Relaxed point defects in K2SnP2 (Ibam)

Each is one defect in a periodic cell, named by the atoms that it adds and removes. Nearby atoms may have rearranged, and its site needn't be the most stable one. Unless it was free, the lattice is the bulk crystal's, which may come from another functional.

One interstitial Zn atom (K20P20Sn10Zn, charge +2), relaxed in r2SCAN+rVV10:
51
Lattice="3.5375 -6.5359 10.0077 3.5375 6.5359 10.0077 -10.6126 -6.5359 3.3359" pbc="T T T"
Sn -0.14 0.072 1.652
K -6.108 -4.44 3.207
K -2.259 -2.306 3.503
Sn -0.213 -0.051 4.96
P 1.125 1.397 6.523
P -9.398 -7.829 6.609
K -1.06 -4.704 6.623
K -8.018 -4.757 6.692
K -4.558 -1.933 6.684
P -1.325 -1.479 6.698
P -4.684 -5.137 6.854
Sn -0.053 0.008 8.315
Sn -3.348 -6.618 8.384
K 1.232 -4.184 9.747
K -8.208 -8.422 9.935
K -6.138 -4.781 9.983
K -2.573 -2.068 10.042
P 1.496 -1.077 9.969
P -1.573 1.119 10.001
P -4.759 -7.87 10.077
P -1.767 -5.356 10.147
K 2.519 2.083 10.053
P -6.01 -1.518 10.178
Sn -3.414 -6.483 11.689
Zn -0.025 -6.499 11.68
Sn -0.023 0.029 11.674
P -1.776 -7.697 13.192
P 1.744 -5.341 13.201
P -5.978 -11.648 13.281
K -5.951 -8.306 13.348
K 2.516 -2.05 13.28
K -4.701 -1.768 13.324
P 1.517 1.132 13.346
P -4.669 -5.111 13.377
P -1.542 -1.06 13.389
K -1.256 -4.171 13.623
Sn -3.311 -6.504 15.001
Sn 0.008 0.023 15.042
P -4.664 -8.038 16.492
P 5.669 1.335 16.537
K -5.86 -4.655 16.64
K 4.511 -1.934 16.582
P 1.281 -1.495 16.632
K 1.009 -4.714 16.744
P -2.189 -5.184 16.817
K -2.447 -1.872 16.756
Sn -3.56 -6.682 18.343
K 2.271 -2.324 19.805
K -1.272 -4.676 20.052
P 5.3 -1.175 20.183
Sn -3.82 -6.524 21.687

One interstitial Zn atom (K20P20Sn10Zn, charge -2), loosely relaxed in r2SCAN+rVV10:
51
Lattice="3.5375 -6.5359 10.0077 3.5375 6.5359 10.0077 -10.6126 -6.5359 3.3359" pbc="T T T"
Sn -0.268 -0.111 1.618
K -6.112 -4.546 3.248
K -2.379 -2.314 3.677
Sn -0.084 -0.046 4.948
P -5.137 -5.125 6.342
K -8.291 -4.703 6.471
P 1.246 1.44 6.53
P -9.375 -7.933 6.607
K -4.546 -1.961 6.622
K -0.946 -4.8 6.74
P -1.194 -1.481 6.719
Sn -3.559 -6.166 8.302
Sn 0.078 0.051 8.294
K 1.411 -4.465 9.699
P -5.276 -1.304 9.727
K -8.145 -8.473 9.943
K -6.093 -4.5 9.921
P 1.52 -1.201 9.932
K -2.208 -2.084 9.991
P -1.336 1.308 9.958
P -4.851 -7.742 10.06
K 2.457 2.187 10.101
P -1.518 -5.219 10.476
Sn -3.405 -6.38 11.644
Sn 0.096 0.046 11.619
Zn -0.078 -6.538 11.884
P -1.395 -1.185 13.199
P -5.939 -11.831 13.33
K -5.89 -8.376 13.283
P -1.961 -7.751 13.289
P 1.571 1.141 13.342
P 1.883 -5.329 13.365
P -4.799 -5.103 13.357
K 2.467 -2.051 13.365
K -4.519 -1.813 13.404
K -1.212 -4.236 13.696
Sn -3.439 -6.5 14.979
Sn -0.059 0.038 14.962
P -4.76 -7.963 16.571
P 1.117 -1.402 16.646
P -2.252 -5.084 16.691
K -5.828 -4.672 16.731
K 1.029 -4.718 16.723
P 5.861 1.194 16.65
K -2.419 -1.808 16.816
K 4.398 -1.842 16.82
Sn -3.412 -6.659 18.322
K 2.016 -2.063 19.763
K -1.231 -4.608 20.109
P 4.919 -1.324 20.559
Sn -3.499 -7.042 21.623

One interstitial Zn atom (K20P20Sn10Zn, charge -1, atomic moments summing to 0.5 μB), loosely relaxed in r2SCAN+rVV10:
51
Lattice="3.5375 -6.5359 10.0077 3.5375 6.5359 10.0077 -10.6126 -6.5359 3.3359" pbc="T T T"
Sn -0.231 -0.014 1.637
K -6.056 -4.513 3.319
K -2.323 -2.245 3.584
Sn -0.089 -0.005 4.959
P -4.929 -5.12 6.541
P -9.391 -7.907 6.594
K -8.178 -4.718 6.563
P 1.253 1.446 6.581
K -0.977 -4.759 6.697
K -4.524 -1.914 6.672
P -1.208 -1.46 6.72
Sn -3.502 -6.386 8.346
Sn 0.05 0.051 8.316
K 1.336 -4.369 9.698
K -8.178 -8.448 9.947
P -5.47 -1.392 9.855
K -6.077 -4.608 9.965
K -2.297 -2.072 10.005
P 1.512 -1.166 9.968
P -1.415 1.235 9.996
P -4.859 -7.817 10.057
K 2.458 2.169 10.112
P -1.711 -5.331 10.173
Zn -0.073 -6.516 11.734
Sn -3.435 -6.449 11.655
Sn 0.059 0.031 11.655
K -5.924 -8.373 13.317
P -1.907 -7.728 13.26
P 1.809 -5.351 13.346
K 2.489 -2.073 13.335
P -1.419 -1.185 13.287
P -5.898 -11.718 13.369
P -4.768 -5.111 13.353
K -4.583 -1.791 13.355
P 1.542 1.165 13.355
K -1.252 -4.285 13.634
Sn -3.425 -6.537 14.982
Sn -0.005 0.011 14.996
P -4.747 -7.985 16.581
P 5.837 1.273 16.625
P -2.224 -5.131 16.699
K -5.832 -4.666 16.697
K 1.034 -4.716 16.691
P 1.21 -1.429 16.661
K -2.444 -1.849 16.769
K 4.49 -1.838 16.779
Sn -3.447 -6.652 18.336
K 2.104 -2.174 19.798
K -1.212 -4.63 20.094
P 5.049 -1.175 20.314
Sn -3.566 -6.823 21.687

One interstitial Zn atom (K48P48Sn24Zn), relaxed in r2SCAN+rVV10:
121
Lattice="10.6126 -6.5359 -10.0077 -10.6126 -6.5359 -10.0077 7.075 13.0719 -6.6718" pbc="T T T"
Sn 7.07 -0.061 -25.007
K 4.567 -1.924 -23.393
P 5.752 1.349 -23.381
K 9.47 1.857 -23.309
Sn 3.527 -6.61 -21.693
Sn 6.97 -0.06 -21.653
K 2.28 -2.205 -20.265
K 4.797 2.198 -20.298
K 1.044 -8.523 -20.047
P 2.152 -5.344 -19.997
K 5.931 -4.55 -20.011
P 5.386 -1.227 -19.968
P 1.749 1.131 -19.981
P 8.302 1.323 -19.992
K 11.644 1.849 -20.02
Sn 3.556 -6.656 -18.355
Sn 0.151 -0.016 -18.358
Sn 6.926 -0.024 -18.33
Zn 3.533 0.078 -18.348
K -1.071 -8.427 -16.732
P 2.206 -7.962 -16.664
P 4.964 -5.356 -16.705
P -2.185 -5.149 -16.701
K 8.206 -4.655 -16.67
K 1.176 -4.554 -16.704
K -2.442 -1.883 -16.715
P 8.341 -1.368 -16.705
P 1.685 -1.223 -16.712
P 5.331 1.134 -16.714
P -1.235 1.333 -16.706
P 12.814 1.329 -16.68
K 9.536 1.872 -16.698
K 5.884 4.484 -16.703
K -1.101 4.595 -16.699
K 13.063 4.589 -16.676
P 16.364 5.113 -16.678
P 9.227 5.158 -16.701
P 2.134 5.307 -16.709
K 4.798 -2.21 -16.431
K 2.284 2.185 -16.385
Sn 3.576 -6.612 -15.016
Sn -3.506 -6.481 -15
Sn 0.089 -0.046 -15.036
Sn 7.027 0.036 -15.02
Sn 3.506 6.548 -14.999
Sn 10.57 6.502 -15.017
P 2.292 -5.161 -13.383
P -4.893 -5.146 -13.36
K -4.581 -1.921 -13.354
K 9.488 -1.949 -13.371
P -1.29 -1.394 -13.386
P 12.804 -1.411 -13.369
K -2.45 1.849 -13.366
K 11.676 1.849 -13.375
P 4.825 5.126 -13.365
P 11.895 5.119 -13.379
P 9.264 7.895 -13.36
K 5.996 8.406 -13.351
K 13.077 8.392 -13.386
K -5.874 -8.59 -13.323
K 1.118 -8.463 -13.343
P 4.865 -7.974 -13.317
P -2.122 -7.745 -13.311
P 9.307 -5.23 -13.341
K 6.011 -4.692 -13.287
K -0.988 -4.605 -13.349
K 2.512 -1.884 -13.3
P 5.801 -1.415 -13.315
P -5.773 1.338 -13.331
P 1.313 1.364 -13.313
P 8.41 1.369 -13.322
K 4.605 1.848 -13.308
K 1.024 4.628 -13.274
K 8.158 4.619 -13.323
P -2.282 5.096 -13.285
P 2.157 7.852 -13.3
Sn 3.53 -6.571 -11.681
Sn -3.536 -6.44 -11.67
Sn -0.014 -0.023 -11.678
Sn 7.096 -0.017 -11.668
Sn 3.529 6.488 -11.669
Sn 10.665 6.567 -11.675
P -9.295 -5.228 -9.991
P -2.193 -5.16 -9.957
P 4.861 -5.228 -10.004
K 8.17 -4.67 -10.007
K -6.054 -4.609 -9.982
K 1.079 -4.634 -10.007
K 4.643 -1.955 -10.009
K -2.445 -1.925 -10.001
P -5.699 -1.407 -10.044
P 1.335 -1.376 -10.02
P 8.396 -1.399 -9.992
P -1.348 1.338 -10.005
P 5.735 1.327 -10.002
K 2.455 1.883 -10.011
K 9.511 1.898 -9.985
K -1.102 4.624 -9.959
K 6.023 4.586 -10.004
P 2.198 5.137 -9.988
P 9.356 5.174 -9.981
P 4.877 7.847 -10.012
K 8.142 8.377 -10.007
Sn 0.004 -0.027 -8.343
Sn 7.081 -0.011 -8.33
Sn 3.54 6.507 -8.335
K -4.564 -2.002 -6.672
K 2.49 -1.925 -6.687
P -1.301 -1.413 -6.675
P 1.325 1.337 -6.668
K 4.614 1.905 -6.669
K 1.054 4.598 -6.666
P 4.892 5.161 -6.674
K 6.031 8.403 -6.666
P 5.805 -1.381 -6.629
Sn 0.024 -0.061 -5.002
Sn 3.536 6.503 -5.007
K -2.453 -1.966 -3.331
P 1.361 -1.421 -3.33
K 2.452 1.869 -3.339
Sn 0.011 -0.06 -1.665

One interstitial Zn atom (K48P48Sn24Zn, charge +1, atomic moments summing to 0.5 μB), relaxed in r2SCAN+rVV10:
121
Lattice="10.6126 -6.5359 -10.0077 -10.6126 -6.5359 -10.0077 7.075 13.0719 -6.6718" pbc="T T T"
Sn 7.04 -0.042 -25.002
K 4.584 -1.969 -23.421
P 5.709 1.383 -23.388
K 9.466 1.881 -23.326
Sn 3.538 -6.614 -21.691
Sn 6.907 -0.014 -21.661
K 4.792 2.253 -20.291
K 2.279 -2.243 -20.244
K 1.045 -8.513 -20.045
P 2.143 -5.354 -20.003
K 5.932 -4.57 -20.028
P 8.289 1.331 -20.012
K 11.647 1.865 -20.022
P 5.346 -1.206 -19.915
P 1.755 1.178 -19.923
Zn 3.543 0.052 -18.357
Sn 3.549 -6.648 -18.35
Sn 0.141 0.009 -18.347
Sn 6.943 -0.002 -18.346
P 1.737 -1.193 -16.775
P 5.329 1.181 -16.782
K -1.079 -8.387 -16.733
P 2.189 -7.938 -16.655
P 4.965 -5.357 -16.7
P -2.191 -5.109 -16.719
K 8.211 -4.652 -16.673
K 1.168 -4.558 -16.689
K -2.457 -1.848 -16.675
P 8.317 -1.341 -16.706
P -1.211 1.349 -16.689
P 12.812 1.334 -16.668
K 9.548 1.882 -16.674
K 5.906 4.55 -16.684
K -1.117 4.621 -16.7
K 13.071 4.584 -16.698
P 16.358 5.123 -16.678
P 9.241 5.175 -16.658
P 2.119 5.343 -16.711
K 4.805 -2.241 -16.448
K 2.298 2.249 -16.405
Sn 3.572 -6.603 -15.009
Sn -3.505 -6.446 -15.014
Sn 0.164 0.007 -15.034
Sn 6.95 0.003 -15.035
Sn 10.615 6.506 -14.996
Sn 3.508 6.582 -15.007
K 1.118 -8.442 -13.354
P 2.296 -5.159 -13.363
P -4.901 -5.139 -13.365
K -4.557 -1.921 -13.355
K 9.487 -1.927 -13.368
P -1.216 -1.384 -13.438
P 12.805 -1.404 -13.367
P 8.318 1.398 -13.414
K -2.443 1.84 -13.368
K 11.649 1.815 -13.381
P 11.933 5.091 -13.365
P 4.844 5.18 -13.37
K 13.066 8.448 -13.411
K -5.904 -8.527 -13.33
P 4.856 -7.964 -13.304
P -2.125 -7.716 -13.325
P 9.309 -5.21 -13.343
K 6.018 -4.701 -13.302
K -0.978 -4.611 -13.316
K 2.505 -1.903 -13.266
P 5.759 -1.419 -13.321
P -5.744 1.316 -13.329
P 1.356 1.408 -13.306
K 4.614 1.926 -13.272
K 0.998 4.674 -13.285
K 8.159 4.659 -13.317
P 2.154 7.869 -13.304
P 9.38 7.92 -13.276
K 6.036 8.414 -13.332
P -2.348 5.105 -13.247
Sn 3.538 -6.56 -11.66
Sn -3.535 -6.421 -11.671
Sn 0.014 -0.005 -11.689
Sn 7.066 0.007 -11.693
Sn 3.525 6.514 -11.668
Sn 10.747 6.525 -11.657
P -9.306 -5.22 -9.973
P -2.17 -5.151 -9.966
P 4.875 -5.209 -9.988
K -6.057 -4.584 -9.996
K 1.106 -4.622 -9.995
K 8.174 -4.629 -10.023
K -2.439 -1.926 -9.984
K 4.645 -1.933 -9.991
P -5.689 -1.39 -10.03
P 1.34 -1.365 -10.023
P 8.399 -1.347 -10.032
P -1.346 1.343 -10.03
P 5.731 1.362 -10.024
K 2.448 1.917 -9.989
K 9.506 1.913 -9.994
K -1.094 4.638 -9.997
K 6.016 4.615 -9.991
P 2.186 5.165 -9.992
P 9.378 5.202 -9.976
P 4.881 7.86 -10.008
K 8.137 8.394 -10.021
Sn 0 -0.017 -8.351
Sn 7.081 0.029 -8.35
Sn 3.534 6.523 -8.336
K -4.565 -1.991 -6.678
K 2.496 -1.887 -6.687
P -1.295 -1.41 -6.682
P 1.306 1.358 -6.675
K 4.601 1.93 -6.663
K 1.058 4.618 -6.669
P 4.892 5.173 -6.683
K 6.024 8.413 -6.67
P 5.808 -1.344 -6.649
Sn 0.017 -0.049 -5.004
Sn 3.545 6.503 -5.004
K -2.457 -1.959 -3.339
P 1.351 -1.407 -3.329
K 2.441 1.885 -3.344
Sn 0.003 -0.045 -1.663

One interstitial Co atom (CoK20P20Sn10, charge +3, atomic moments summing to 3 μB), loosely relaxed in r2SCAN+rVV10:
51
Lattice="3.5375 -6.5359 10.0077 3.5375 6.5359 10.0077 -10.6126 -6.5359 3.3359" pbc="T T T"
Sn 0.081 0.03 1.706
K -2.31 -1.698 3.37
K -6.458 -5.052 3.916
Sn 0.001 0.105 5.058
K -4.694 -1.879 6.459
P -1.432 -1.196 6.717
P -9.239 -7.818 6.78
P -4.846 -5.096 6.769
P 1.373 1.417 6.76
K -8.227 -4.47 6.907
K -1.01 -4.455 6.981
Sn -3.437 -6.55 8.279
Sn 0.002 0.061 8.33
P -4.859 -7.976 9.792
K -2.513 -2.088 9.844
K -8.122 -8.428 9.976
P -2.044 -5.368 10.03
K -5.873 -4.678 10.025
P -5.697 -1.356 9.952
P 1.17 -1.361 10.045
K 2.575 1.784 10.034
K 1.218 -4.641 10.083
P -1.348 1.559 10.053
P 2.48 5.009 10.067
Sn -3.306 -7.003 11.493
Sn -0.224 -0.132 11.692
Co -0.771 2.63 11.909
P -1.87 -8.741 12.729
P -4.615 -5.436 13.025
P 0.898 1.657 13.13
K -1.128 -4.681 13.223
P -5.929 -11.576 13.32
P 2.25 -5.106 13.347
K 2.328 -1.905 13.336
K -6.109 -8.403 13.371
K -4.684 -2.114 13.365
P -1.344 -1.42 13.483
K 4.287 2.034 13.787
Sn -0.053 0.151 15.038
Sn -3.838 -6.214 15.163
K 4.755 -1.902 16.528
P 1.523 -1.121 16.484
P -2.208 -5.112 16.583
K 1.039 -4.41 16.623
P -4.981 -7.734 16.679
K -2.478 -1.865 16.713
P 5.784 1.365 16.697
Sn -3.462 -6.458 18.375
K 2.884 -1.772 19.486
K -1.013 -4.575 20.301
Sn -3.501 -6.589 21.685

One interstitial Co atom (CoK20P20Sn10, charge +1, atomic moments summing to 1.9 μB), relaxed in r2SCAN+rVV10:
51
Lattice="3.5375 -6.5359 10.0077 3.5375 6.5359 10.0077 -10.6126 -6.5359 3.3359" pbc="T T T"
Sn 0.024 0.063 1.675
K -2.356 -1.68 3.431
K -6.525 -4.95 3.946
Sn 0.032 0.091 5.076
K -1.015 -4.547 6.61
P -9.268 -7.823 6.716
P -4.948 -5.165 6.739
K -4.468 -1.998 6.762
P -1.281 -1.243 6.785
P 1.401 1.439 6.756
K -8.179 -4.567 6.955
Sn -3.519 -6.534 8.273
Sn 0.014 0.182 8.422
P -4.921 -7.941 9.823
K -8.189 -8.448 10.012
P -2.16 -5.263 9.974
K 1.128 -4.589 9.995
K -2.415 -1.98 9.981
P -5.68 -1.356 9.998
P 2.362 5.085 10.029
K -5.879 -4.654 10.1
P 1.191 -1.278 10.114
P -1.375 1.622 10.117
K 2.537 1.87 10.123
Sn -3.429 -6.849 11.519
Sn -0.208 0.021 11.752
Co -0.916 2.842 12.078
P -2.079 -8.432 12.987
K -1.129 -4.667 13.245
P -6 -11.541 13.278
P -4.614 -5.439 13.257
K -4.724 -2.066 13.287
K 2.365 -1.824 13.333
P 0.926 1.691 13.269
K -6.124 -8.376 13.35
P 2.273 -5.083 13.387
P -1.442 -1.378 13.422
Sn -3.341 -6.853 14.903
Sn -0.107 0.118 15.01
P -2.09 -5.336 16.508
K 4.692 -1.894 16.482
P 1.405 -1.211 16.518
P -4.838 -7.937 16.62
K -5.855 -4.634 16.59
P 5.797 1.326 16.553
K 1.066 -4.487 16.694
K -2.439 -2.021 16.695
Sn -3.425 -6.568 18.264
K 2.74 -1.711 19.553
K -1.043 -4.58 20.231
Sn -3.555 -6.56 21.637

One interstitial Co atom (CoK20P20Sn10, charge -1, atomic moments summing to 1.9 μB), loosely relaxed in r2SCAN+rVV10:
51
Lattice="3.5375 -6.5359 10.0077 3.5375 6.5359 10.0077 -10.6126 -6.5359 3.3359" pbc="T T T"
Sn -0.244 0.152 1.711
K -6.062 -4.397 3.25
K -2.155 -2.069 3.636
Sn 0.039 0.38 5.035
P -9.373 -7.774 6.599
K -7.97 -4.755 6.688
K -1.074 -4.663 6.673
K -4.46 -1.869 6.703
P -1.123 -1.362 6.709
P -4.692 -5.119 6.831
P 1.695 1.329 6.986
Sn -3.362 -6.626 8.385
Sn 0.112 0.025 8.4
K 1.209 -4.293 9.657
K -8.2 -8.436 9.869
K -2.363 -2.078 9.993
P -1.501 1.16 10.028
P -4.753 -7.955 10.06
P -1.761 -5.43 10.073
K -5.847 -4.693 10.077
P -5.802 -1.414 10.07
K 2.509 2.053 10.104
P 1.401 -1.24 10.182
Co -0.081 -6.486 11.471
Sn -3.367 -6.563 11.672
Sn -0.054 0.042 11.753
P 1.328 -5.364 12.892
P -5.925 -11.641 13.283
K -6.028 -8.327 13.299
P -1.766 -7.686 13.256
P -4.715 -5.18 13.336
K 2.369 -2.217 13.285
K -4.771 -1.775 13.414
P -1.586 -1.059 13.446
P 1.446 1.253 13.401
K -1.397 -4.213 13.516
Sn -3.384 -6.61 14.966
Sn 0.002 0.026 15.058
P -4.775 -8.036 16.558
K 0.972 -4.804 16.586
K -5.885 -4.623 16.643
K 4.603 -2.046 16.633
P 1.282 -1.518 16.606
P 5.677 1.29 16.554
P -2.252 -5.187 16.729
K -2.481 -1.855 16.72
Sn -3.559 -6.661 18.321
K 2.34 -2.308 19.733
K -1.195 -4.699 20.039
P 5.347 -1.153 20.093
Sn -3.717 -6.566 21.689

One interstitial Co atom (CoK20P20Sn10, charge -3, atomic moments summing to 1.8 μB), relaxed in r2SCAN+rVV10:
51
Lattice="3.5375 -6.5359 10.0077 3.5375 6.5359 10.0077 -10.6126 -6.5359 3.3359" pbc="T T T"
Sn -0.102 0.273 1.709
K -5.936 -4.251 3.222
K -1.951 -1.976 3.57
Sn 0.093 0.512 5.091
K -4.376 -1.798 6.516
K -1.021 -4.719 6.634
K -7.989 -4.403 6.584
P -9.236 -7.596 6.687
P -1.084 -1.364 6.672
P -4.722 -5.045 6.831
P 1.699 1.329 7.092
Sn -3.377 -6.568 8.417
Sn 0.077 -0.004 8.421
K 1.229 -4.291 9.597
K -8.204 -8.38 9.768
P -4.789 -7.975 9.999
K -2.401 -2.138 9.982
P -5.806 -1.456 10.04
P -1.579 1.122 10.004
P -1.744 -5.47 10.098
K -5.809 -4.73 10.186
P 1.312 -1.266 10.224
K 2.524 1.982 10.17
Co 0.07 -6.549 11.398
Sn -3.293 -6.737 11.734
Sn -0.142 0.041 11.766
P -1.293 -7.803 12.742
P 1.391 -5.243 12.718
K -6.169 -8.366 13.149
P -5.723 -11.642 13.263
P -4.743 -5.359 13.363
K 2.162 -2.159 13.38
P 1.283 1.37 13.387
K -4.743 -1.834 13.476
P -1.549 -1.184 13.475
K -1.472 -4.483 13.594
Sn -3.638 -7.082 15.071
Sn -0.068 0.079 15.078
K 0.895 -4.81 16.595
K -5.831 -4.561 16.621
P 1.231 -1.479 16.608
P -2.372 -5.332 16.673
K 4.581 -2.025 16.729
P 5.789 1.415 16.672
K -2.42 -1.9 16.776
P -5.405 -7.795 16.97
Sn -3.669 -6.666 18.365
K 2.409 -2.33 19.653
K -1.249 -4.71 19.984
P 5.438 -1.121 20.187
Sn -3.622 -6.57 21.727

One interstitial Co atom (CoK20P20Sn10, charge -2, atomic moments summing to 2.5 μB), loosely relaxed in r2SCAN+rVV10:
51
Lattice="3.5375 -6.5359 10.0077 3.5375 6.5359 10.0077 -10.6126 -6.5359 3.3359" pbc="T T T"
Sn -0.177 0.209 1.694
K -5.964 -4.247 3.235
K -1.987 -2.032 3.591
Sn 0.011 0.456 5.072
P -9.312 -7.661 6.631
K -1.038 -4.686 6.617
K -4.37 -1.815 6.621
P -1.089 -1.392 6.708
K -7.992 -4.539 6.753
P -4.696 -5.087 6.873
P 1.632 1.363 7.034
Sn -3.356 -6.623 8.394
Sn 0.079 0.005 8.422
K 1.245 -4.196 9.589
K -8.19 -8.367 9.819
P -4.728 -7.946 10.049
P -1.745 -5.407 9.987
K -2.441 -2.111 10.028
P -1.601 1.099 10.011
P -5.89 -1.459 10.123
K 2.566 2.009 10.092
K -5.854 -4.745 10.176
P 1.404 -1.188 10.209
Co 0.051 -6.524 11.266
Sn -3.234 -6.639 11.72
Sn -0.109 0.056 11.747
P -1.263 -7.763 12.723
P 1.352 -5.255 12.713
P -5.836 -11.638 13.282
K -6.08 -8.33 13.315
P -4.652 -5.271 13.335
K 2.22 -2.167 13.366
K -4.746 -1.804 13.413
P 1.342 1.321 13.394
P -1.559 -1.128 13.455
K -1.424 -4.402 13.678
Sn -3.513 -7.03 15.04
Sn -0.049 0.061 15.068
K -5.841 -4.613 16.58
P 1.227 -1.519 16.597
P 5.743 1.411 16.639
P -2.339 -5.326 16.73
K 0.91 -4.829 16.698
K 4.548 -2.01 16.687
K -2.444 -1.917 16.761
P -5.289 -7.894 16.897
Sn -3.676 -6.687 18.36
K 2.378 -2.38 19.646
K -1.275 -4.706 20.02
P 5.404 -1.174 20.097
Sn -3.701 -6.529 21.711

One interstitial Co atom (CoK20P20Sn10, atomic moments summing to 1.1 μB), loosely relaxed in r2SCAN+rVV10:
51
Lattice="3.5375 -6.5359 10.0077 3.5375 6.5359 10.0077 -10.6126 -6.5359 3.3359" pbc="T T T"
Sn 0.016 -0.032 1.671
K -6.114 -4.702 3.425
K -2.466 -1.844 3.403
Sn -0.036 0.063 5.019
P -4.878 -5.13 6.636
K -4.686 -1.873 6.639
P -9.284 -7.866 6.726
K -8.183 -4.59 6.688
K -1.052 -4.477 6.684
P -1.448 -1.212 6.686
P 1.309 1.401 6.69
Sn -3.534 -6.457 8.326
Sn -0.039 0.054 8.375
P 1.319 -1.548 9.831
K -2.511 -1.874 9.873
K 2.537 1.837 9.879
K -8.18 -8.412 9.972
P -4.893 -7.85 9.952
P -2.254 -5.121 10.05
K 1.064 -4.724 10.035
K -5.991 -4.577 9.994
P -5.741 -1.322 9.986
P -1.413 1.511 10.025
P 2.247 5.125 9.998
Sn -3.575 -6.556 11.679
Sn 0.086 -0.397 11.675
Co -0.056 2.034 11.661
P -4.901 -5.189 13.337
P 2.208 -5.157 13.303
K -1.081 -4.708 13.342
K -4.586 -1.935 13.295
P 1.362 1.446 13.283
K 4.611 1.96 13.313
P -5.736 -11.725 13.363
K -6.035 -8.475 13.398
P -2.263 -7.941 13.353
K 2.519 -1.942 13.547
P -1.298 -1.506 13.452
Sn -3.571 -6.527 15.01
Sn 0.007 0.057 14.984
P -4.887 -7.868 16.707
P -2.254 -5.124 16.657
K 1.037 -4.486 16.73
K -2.458 -1.875 16.701
K 4.674 -1.882 16.741
P 1.422 -1.195 16.663
P 5.76 1.402 16.71
Sn -3.549 -6.482 18.351
K 2.437 -1.804 19.939
K -1.115 -4.555 20.049
Sn -3.522 -6.524 21.691

One interstitial Co atom (CoK20P20Sn10, charge +2, atomic moments summing to 2.5 μB), loosely relaxed in r2SCAN+rVV10:
51
Lattice="3.5375 -6.5359 10.0077 3.5375 6.5359 10.0077 -10.6126 -6.5359 3.3359" pbc="T T T"
Sn 0.076 0.05 1.694
K -2.268 -1.721 3.357
K -6.472 -4.992 3.921
Sn 0.034 0.114 5.071
K -4.631 -1.896 6.377
P -4.852 -5.112 6.742
P -1.377 -1.178 6.743
P -9.226 -7.802 6.754
P 1.421 1.426 6.757
K -8.177 -4.483 6.929
K -1.054 -4.47 6.898
Sn -3.469 -6.547 8.286
Sn 0.017 0.139 8.381
P -4.874 -7.972 9.819
K -2.49 -2.043 9.855
K -8.145 -8.426 10.005
P -2.092 -5.337 10.018
K -5.849 -4.673 10.027
P -5.698 -1.367 9.962
K 1.177 -4.653 10.059
P 1.184 -1.366 10.052
P -1.391 1.508 10.11
K 2.586 1.797 10.061
P 2.438 5.038 10.057
Sn -3.318 -6.985 11.525
Sn -0.223 -0.132 11.711
Co -0.813 2.727 11.982
P -1.906 -8.586 12.853
P -4.654 -5.411 13.055
K -1.105 -4.739 13.219
P 0.95 1.62 13.153
P -5.94 -11.576 13.294
K -6.102 -8.41 13.33
K 2.336 -1.871 13.321
P 2.284 -5.089 13.363
K -4.688 -2.09 13.355
P -1.399 -1.439 13.475
K 4.342 2.021 13.706
Sn -0.069 0.124 15.003
Sn -3.759 -6.334 15.098
K 4.719 -1.901 16.548
P 1.477 -1.153 16.498
P -2.196 -5.169 16.562
P -4.968 -7.769 16.66
K 1.045 -4.441 16.653
K -2.464 -1.906 16.718
P 5.78 1.35 16.655
Sn -3.453 -6.5 18.352
K 2.814 -1.787 19.514
K -1.017 -4.577 20.294
Sn -3.518 -6.587 21.67

One interstitial Co atom (CoK20P20Sn10, charge +4, atomic moments summing to 2.3 μB), loosely relaxed in r2SCAN+rVV10:
51
Lattice="3.5375 -6.5359 10.0077 3.5375 6.5359 10.0077 -10.6126 -6.5359 3.3359" pbc="T T T"
Sn 0.069 0.027 1.732
K -2.373 -1.691 3.343
K -6.473 -5.074 3.919
Sn -0.026 0.114 5.079
K -4.699 -1.846 6.59
P -9.256 -7.815 6.821
P -4.826 -5.084 6.75
P -1.455 -1.148 6.776
P 1.393 1.413 6.77
K -8.239 -4.468 6.903
K -0.994 -4.413 6.984
Sn -3.397 -6.538 8.245
Sn 0.062 0.049 8.348
P -4.831 -7.96 9.759
K -2.537 -2.097 9.853
K -8.1 -8.446 9.981
P -2.01 -5.358 10.008
K -5.882 -4.656 10.012
P -5.71 -1.351 9.959
K 1.227 -4.64 10.09
P 1.222 -1.368 10.059
P -1.404 1.513 10.093
K 2.624 1.781 10.058
P 2.478 4.999 10.096
Sn -3.323 -6.929 11.454
Sn -0.238 -0.198 11.683
Co -0.761 2.566 11.886
P -1.946 -8.882 12.488
P -4.593 -5.413 13.029
P 0.893 1.64 13.075
K -1.114 -4.649 13.242
P -5.94 -11.59 13.337
K 2.359 -1.918 13.328
K -6.065 -8.411 13.393
P 2.225 -5.112 13.366
K -4.688 -2.091 13.358
P -1.353 -1.43 13.499
K 4.262 2.044 13.816
Sn -0.047 0.147 15.021
Sn -3.836 -6.17 15.19
K 4.768 -1.906 16.5
P 1.552 -1.104 16.452
P -2.195 -5.095 16.606
K 1.029 -4.387 16.626
P -4.97 -7.72 16.672
K -2.494 -1.859 16.703
P 5.771 1.359 16.715
Sn -3.47 -6.443 18.388
K 2.912 -1.797 19.428
K -1.054 -4.568 20.316
Sn -3.518 -6.602 21.702
